Relaxed structures: Zr5TaSi4

One point defect at a time was put into Zr5TaSi4: Si vacancy; Si interstitial; H interstitial. The perfect cell has 30 atoms. Its lattice was held, and the atoms relaxed.

A neutral Si vacancy in Zr5TaSi4 (P4/m), 30-atom cell, relaxed in r2SCAN:
29
Lattice="6.9762 0 0 0 6.9762 0 0 0 11.1998" pbc="T T T"
Si 2.652 0.877 0
Si 6.104 2.642 0
Ta 3.515 3.494 0
Si 4.347 6.092 0
Zr 0.034 6.934 0
Zr 1.248 2.33 1.821
Zr 4.684 1.236 1.853
Zr 5.663 4.657 1.886
Zr 2.336 5.72 1.876
Zr 0.007 0.001 3.696
Si 2.633 0.89 3.71
Si 6.096 2.629 3.728
Ta 3.491 3.501 3.725
Si 0.869 4.338 3.701
Si 4.336 6.109 3.748
Zr 4.67 1.259 5.6
Zr 1.25 2.302 5.6
Zr 5.723 4.666 5.6
Zr 2.281 5.726 5.6
Zr 0.007 0.001 7.504
Si 2.633 0.89 7.49
Si 6.096 2.629 7.471
Ta 3.491 3.501 7.475
Si 0.869 4.338 7.499
Si 4.336 6.109 7.452
Zr 4.684 1.236 9.346
Zr 5.663 4.657 9.314
Zr 2.336 5.72 9.324
Zr 1.248 2.33 9.379

A neutral Si vacancy in Zr5TaSi4 (P4/m), 30-atom cell, relaxed in PBEsol:
29
Lattice="6.9347 0 0 0 6.9347 0 0 0 11.0466" pbc="T T T"
Si 2.631 0.871 0
Si 6.078 2.629 0
Ta 3.492 3.472 0
Si 4.322 6.058 0
Zr 0.031 6.889 0
Zr 4.659 1.23 1.827
Zr 1.243 2.314 1.801
Zr 2.312 5.679 1.844
Zr 5.64 4.635 1.855
Zr 0.007 0.002 3.649
Si 2.613 0.883 3.658
Si 6.059 2.611 3.676
Ta 3.47 3.481 3.672
Si 0.864 4.316 3.654
Si 4.313 6.073 3.693
Zr 4.643 1.251 5.523
Zr 1.24 2.285 5.523
Zr 5.687 4.642 5.523
Zr 2.266 5.694 5.523
Zr 0.007 0.002 7.397
Si 2.613 0.883 7.388
Si 6.059 2.611 7.37
Ta 3.47 3.481 7.374
Si 0.864 4.316 7.392
Si 4.313 6.073 7.354
Zr 4.659 1.23 9.22
Zr 1.243 2.314 9.246
Zr 5.64 4.635 9.192
Zr 2.312 5.679 9.202

A neutral Si interstitial in Zr5TaSi4 (P4/m), 30-atom cell, relaxed in r2SCAN:
{"group": "P4/m", "cell": {"a": 6.976, "c": 11.2}, "sites": [["Si", "1a", 0, 0, 0], ["Si", "4k", 0.1206, 0.3731, 0.5], ["Si", "8l", 0.1227, 0.3743, 0.1722], ["Ta", "1b", 0, 0, 0.5], ["Ta", "2g", 0, 0, 0.2084], ["Zr", "1d", 0.5, 0.5, 0.5], ["Zr", "2h", 0.5, 0.5, 0.1677], ["Zr", "4j", 0.1751, 0.668, 0], ["Zr", "8l", 0.1742, 0.6733, 0.3369]]}

A neutral Si interstitial in Zr5TaSi4 (P4/m), 30-atom cell, relaxed in PBEsol:
{"group": "P4/m", "cell": {"a": 6.935, "c": 11.047}, "sites": [["Si", "1a", 0, 0, 0], ["Si", "4k", 0.1209, 0.3727, 0.5], ["Si", "8l", 0.1228, 0.3731, 0.1719], ["Ta", "1b", 0, 0, 0.5], ["Ta", "2g", 0, 0, 0.211], ["Zr", "1d", 0.5, 0.5, 0.5], ["Zr", "2h", 0.5, 0.5, 0.1682], ["Zr", "4j", 0.1755, 0.6676, 0], ["Zr", "8l", 0.175, 0.6726, 0.3369]]}

A neutral H interstitial in Zr5TaSi4 (P4/m), 30-atom cell, relaxed in r2SCAN:
31
Lattice="6.9762 0 0 0 6.9762 0 0 0 11.1998" pbc="T T T"
Si 6.09 2.643 0.005
Ta 3.483 3.482 0.01
Zr 4.672 1.23 1.867
Zr 1.256 2.314 1.867
Zr 5.718 4.695 1.867
Zr 2.312 5.714 1.867
H 6.279 6.771 1.867
Si 2.631 0.877 3.736
Si 6.09 2.643 3.728
Ta 3.483 3.482 3.723
Si 0.875 4.337 3.738
Zr 6.973 0 3.768
Si 4.309 6.083 3.763
Zr 4.67 1.252 5.599
Zr 1.247 2.3 5.6
Zr 5.722 4.672 5.603
Zr 2.29 5.723 5.609
Zr 6.971 -0.001 7.467
Si 2.635 0.878 7.467
Si 6.093 2.636 7.467
Ta 3.482 3.488 7.467
Si 0.869 4.333 7.467
Si 4.333 6.099 7.467
Zr 4.67 1.252 9.334
Zr 1.247 2.3 9.333
Zr 5.722 4.672 9.33
Zr 2.29 5.723 9.324
Zr 6.973 0 11.165
Si 2.631 0.877 11.198
Si 0.875 4.337 11.195
Si 4.309 6.083 11.17

A neutral H interstitial in Zr5TaSi4 (P4/m), 30-atom cell, relaxed in PBEsol:
31
Lattice="6.9347 0 0 0 6.9347 0 0 0 11.0466" pbc="T T T"
Si 6.052 2.623 0.003
Ta 3.462 3.462 0.011
Zr 4.646 1.22 1.841
Zr 1.243 2.294 1.841
Zr 5.686 4.669 1.841
Zr 2.293 5.684 1.841
H 6.237 6.728 1.841
Zr 6.934 0.001 3.726
Si 2.613 0.873 3.686
Si 6.052 2.623 3.679
Ta 3.462 3.462 3.671
Si 0.869 4.315 3.688
Si 4.29 6.047 3.711
Zr 4.644 1.243 5.525
Zr 1.238 2.285 5.525
Zr 5.688 4.646 5.529
Zr 2.275 5.689 5.533
Si 2.614 0.873 7.364
Si 6.058 2.615 7.364
Ta 3.462 3.467 7.364
Si 0.863 4.312 7.364
Si 4.312 6.064 7.364
Zr 6.93 6.934 7.364
Zr 4.644 1.243 9.203
Zr 1.238 2.285 9.204
Zr 5.688 4.646 9.2
Zr 2.275 5.689 9.196
Zr 6.934 0.001 11.003
Si 2.613 0.873 11.043
Si 0.869 4.315 11.041
Si 4.29 6.047 11.018
